Relaxed structures: Sr2Mn2OSe2F2

In Sr2Mn2OSe2F2, one Se atom in 8 was replaced by P or Cl. All runs used one cell of 36 atoms, in which the atoms and the lattice relaxed.

Sr2Mn2OSe2F2 (I4/mmm), spin-polarized, relaxed in r2SCAN+rVV10:
{"group": "I4/mmm", "cell": {"a": 4.117, "c": 18.762}, "sites": [["F", "4d", 0, 0.5, 0.25], ["Mn", "4c", 0, 0.5, 0], ["O", "2a", 0, 0, 0], ["Se", "4e", 0, 0, 0.3997], ["Sr", "4e", 0, 0, 0.1765]]}

Sr2Mn2OSe2F2 (I4/mmm), spin-polarized, relaxed in HISS:
{"group": "I4/mmm", "cell": {"a": 4.149, "c": 18.971}, "sites": [["F", "4d", 0, 0.5, 0.25], ["Mn", "4c", 0, 0.5, 0], ["O", "2a", 0, 0, 0], ["Se", "4e", 0, 0, 0.3997], ["Sr", "4e", 0, 0, 0.1775]]}

P substituting for Se in Sr2Mn2OSe2F2 (I4/mmm), 1 in 8, spin-polarized, relaxed in r2SCAN:
36
Lattice="0.0001 -8.216 0.0002 -8.2177 0.0001 -0.0003 -2.0548 2.0542 -9.4768" pbc="T T T"
Mn -4.108 -2.072 -9.455
O -6.153 -2.047 -9.473
Mn -10.258 0 -9.456
O -2.064 2.046 -9.475
O -6.154 -6.169 -9.425
Mn -4.109 -6.144 -9.443
Mn -6.178 0 -9.443
Se -8.228 -4.098 -7.551
Se -4.099 -4.098 -7.619
Se -8.228 -0.009 -7.625
Se -4.099 -0.009 -7.584
Sr -6.178 -6.147 -6.159
Sr -2.041 -6.148 -6.132
Sr -6.177 -2.068 -6.133
Sr -2.041 -2.067 -6.099
F -4.116 -6.155 -4.757
F -6.171 0.006 -4.757
F -8.212 -6.163 -4.728
F -6.162 -4.113 -4.728
F -2.057 -4.115 -4.703
F -8.21 -2.051 -4.704
F -4.117 -2.06 -4.732
F -2.048 0.008 -4.732
Sr -4.128 0.018 -3.362
Sr -8.2 -4.125 -3.318
Sr -4.127 -4.126 -3.33
Sr -8.2 0.018 -3.329
Se -2.064 -6.171 -1.879
Se -6.154 -2.045 -1.875
Se -2.063 -2.045 -1.861
P -6.155 -6.169 -1.719
Mn -6.161 -8.141 -0.103
Mn -8.139 -6.163 -0.115
Mn -4.184 -6.164 -0.103
Mn -6.162 -4.186 -0.113
O -0.01 -4.101 -0.042

P substituting for Se in Sr2Mn2OSe2F2 (I4/mmm), 1 in 8, spin-polarized, relaxed in PBEsol:
36
Lattice="0 -8.0536 -0.0003 -8.0567 0 0.0003 -2.0139 2.0131 -9.4231" pbc="T T T"
O -6.029 -6.052 -9.365
Mn -4.028 -6.02 -9.377
O -6.028 -2.003 -9.403
Mn -4.027 -2.035 -9.389
Mn -10.053 -0.001 -9.391
Mn -6.06 -0.001 -9.375
O -2.027 2.001 -9.41
Se -8.066 -4.019 -7.56
Se -4.02 -4.02 -7.587
Se -8.065 -0.007 -7.593
Se -4.021 -0.006 -7.539
Sr -6.055 -6.028 -6.144
Sr -2.002 -6.028 -6.127
Sr -6.055 -2.025 -6.128
Sr -2.003 -2.025 -6.105
F -8.051 -6.038 -4.697
F -4.035 -6.033 -4.719
F -6.045 -4.032 -4.698
F -2.012 -4.033 -4.687
F -8.05 -2.015 -4.687
F -4.036 -2.02 -4.709
F -6.05 0.006 -4.719
F -2.007 0.007 -4.708
Sr -8.047 -4.036 -3.285
Sr -4.039 -4.037 -3.301
Sr -8.046 0.01 -3.3
Sr -4.039 0.01 -3.327
Se -2.022 -6.048 -1.837
Se -6.033 -2.006 -1.833
Se -2.022 -2.006 -1.833
P -6.035 -6.047 -1.672
Mn -6.04 -7.963 -0.123
Mn -7.963 -6.042 -0.134
Mn -4.118 -6.042 -0.123
Mn -6.041 -4.121 -0.131
O -0.014 -4.015 -0.025

P substituting for Se in Sr2Mn2OSe2F2 (I4/mmm), 1 in 8, spin-polarized, relaxed in r2SCAN+rVV10:
36
Lattice="0 -8.1927 0.0004 -8.1934 0 -0.0005 -2.0489 2.0486 -9.3745" pbc="T T T"
Mn -4.097 -2.063 -9.357
O -6.136 -2.04 -9.365
Mn -10.227 0 -9.357
O -2.057 2.039 -9.364
O -6.137 -6.153 -9.294
Mn -4.097 -6.128 -9.336
Mn -6.161 0 -9.338
Se -8.208 -4.082 -7.463
Se -4.083 -4.082 -7.528
Se -8.207 -0.014 -7.53
Se -4.084 -0.013 -7.488
Sr -6.159 -6.13 -6.107
Sr -2.035 -6.13 -6.073
Sr -6.159 -2.061 -6.074
Sr -2.036 -2.061 -6.034
F -8.188 -6.144 -4.682
F -4.104 -6.136 -4.712
F -6.145 -4.102 -4.681
F -2.05 -4.106 -4.65
F -4.107 -2.055 -4.681
F -8.184 -2.047 -4.651
F -6.154 0.008 -4.713
F -2.042 0.01 -4.681
Sr -8.174 -4.116 -3.278
Sr -4.117 -4.115 -3.291
Sr -8.174 0.02 -3.292
Sr -4.118 0.021 -3.328
Se -2.06 -6.157 -1.866
Se -6.133 -2.036 -1.865
Se -2.061 -2.036 -1.854
P -6.135 -6.155 -1.714
Mn -6.143 -8.119 -0.094
Mn -8.117 -6.147 -0.114
Mn -4.17 -6.147 -0.095
Mn -6.143 -4.174 -0.114
O -8.203 -4.088 -0.054

Cl substituting for Se in Sr2Mn2OSe2F2 (I4/mmm), 1 in 8, spin-polarized, relaxed in r2SCAN:
36
Lattice="-0.0001 -8.2341 0.0004 -8.2342 -0.0001 -0.0004 -2.059 2.0589 -9.4474" pbc="T T T"
Mn -6.113 -4.117 -9.353
Mn -8.235 1.996 -9.354
Mn -2.122 -4.118 -9.348
Mn -8.233 -1.995 -9.348
Se -8.23 -4.121 -7.591
Se -4.123 0.005 -7.616
Se -4.122 -4.122 -7.546
Se -8.229 0.004 -7.546
Sr -6.168 -6.183 -6.066
Sr -2.066 -2.051 -6.072
Sr -2.066 -6.183 -6.044
Sr -6.168 -2.051 -6.044
F -8.223 -6.176 -4.684
F -4.129 -6.182 -4.669
F -6.175 -4.129 -4.684
F -2.059 -4.112 -4.703
F -8.239 -2.058 -4.703
F -4.113 -2.052 -4.689
F -6.17 0.012 -4.669
F -2.065 -0.004 -4.689
Sr -8.241 -4.111 -3.277
Sr -4.111 -4.111 -3.266
Sr -8.241 -0.006 -3.266
Sr -4.111 -0.006 -3.246
Cl -6.183 -6.169 -2.104
Se -2.052 -6.171 -1.9
Se -6.181 -2.065 -1.9
Se -2.054 -2.063 -1.908
O -8.197 -8.197 -0.163
O -4.154 -4.155 -0.163
O -4.155 0.038 -0.18
O -8.198 -4.153 -0.132
Mn -2.059 -4.109 -0.057
Mn -8.242 -2.058 -0.058
Mn -4.109 -2.059 -0.062
Mn -2.058 -0.008 -0.062

Cl substituting for Se in Sr2Mn2OSe2F2 (I4/mmm), 1 in 8, spin-polarized, relaxed in PBEsol:
36
Lattice="0 -8.0781 0.0004 -8.0783 0 -0.0004 -2.02 2.0199 -9.4148" pbc="T T T"
Mn -6 -4.04 -9.313
Mn -2.079 -4.04 -9.307
Mn -8.077 -1.96 -9.308
Mn -8.078 1.96 -9.313
Se -8.074 -4.043 -7.564
Se -4.045 0.005 -7.613
Se -4.044 -4.044 -7.542
Se -8.073 0.004 -7.543
Sr -6.05 -6.068 -6.053
Sr -2.029 -2.01 -6.062
Sr -2.029 -6.068 -6.043
Sr -6.05 -2.01 -6.043
F -8.074 -6.062 -4.676
F -4.043 -6.065 -4.659
F -6.055 -4.043 -4.676
F -2.023 -4.034 -4.683
F -8.084 -2.016 -4.683
F -4.034 -2.013 -4.666
F -6.053 0.004 -4.659
F -2.026 -0.005 -4.666
Sr -8.082 -4.036 -3.251
Sr -4.036 -4.036 -3.233
Sr -8.081 -0.003 -3.234
Sr -4.037 -0.002 -3.212
Cl -6.066 -6.051 -2.128
Se -2.011 -6.052 -1.869
Se -6.065 -2.028 -1.868
Se -2.014 -2.025 -1.87
O -8.036 -8.037 -0.173
O -4.08 -4.081 -0.175
O -4.081 0.043 -0.2
O -8.039 -4.079 -0.139
Mn -2.02 -4.032 -0.052
Mn -8.085 -2.019 -0.052
Mn -4.032 -2.02 -0.056
Mn -2.019 -0.007 -0.056

Cl substituting for Se in Sr2Mn2OSe2F2 (I4/mmm), 1 in 8, spin-polarized, relaxed in r2SCAN+rVV10:
36
Lattice="-0.0002 -8.2131 0.0003 -8.213 -0.0002 -0.0003 -2.0535 2.0535 -9.3357" pbc="T T T"
Mn -6.097 -4.106 -9.248
Mn -2.116 -4.108 -9.245
Mn -8.212 -1.991 -9.245
Mn -8.214 1.99 -9.249
Se -8.21 -4.11 -7.496
Se -4.11 0.004 -7.513
Se -4.11 -4.11 -7.445
Se -8.21 0.003 -7.446
Sr -6.153 -6.166 -5.998
Sr -2.06 -6.166 -5.973
Sr -6.154 -2.047 -5.973
Sr -2.06 -2.047 -5.999
F -8.2 -6.159 -4.625
F -4.121 -6.165 -4.612
F -6.16 -4.12 -4.625
F -2.053 -4.102 -4.643
F -8.217 -2.054 -4.643
F -4.103 -2.047 -4.63
F -6.154 0.014 -4.612
F -2.059 -0.004 -4.63
Sr -8.218 -4.102 -3.223
Sr -4.101 -4.101 -3.217
Sr -8.218 -0.005 -3.217
Sr -4.102 -0.005 -3.2
Cl -6.166 -6.155 -2.075
Se -2.049 -6.156 -1.891
Se -6.163 -2.058 -1.891
Se -2.05 -2.057 -1.895
O -8.178 -4.142 -0.152
O -4.143 -4.143 -0.175
O -8.176 0.036 -0.175
O -4.144 0.037 -0.185
Mn -2.054 -4.099 -0.055
Mn -8.221 -2.053 -0.055
Mn -4.099 -2.054 -0.058
Mn -2.052 -0.008 -0.058
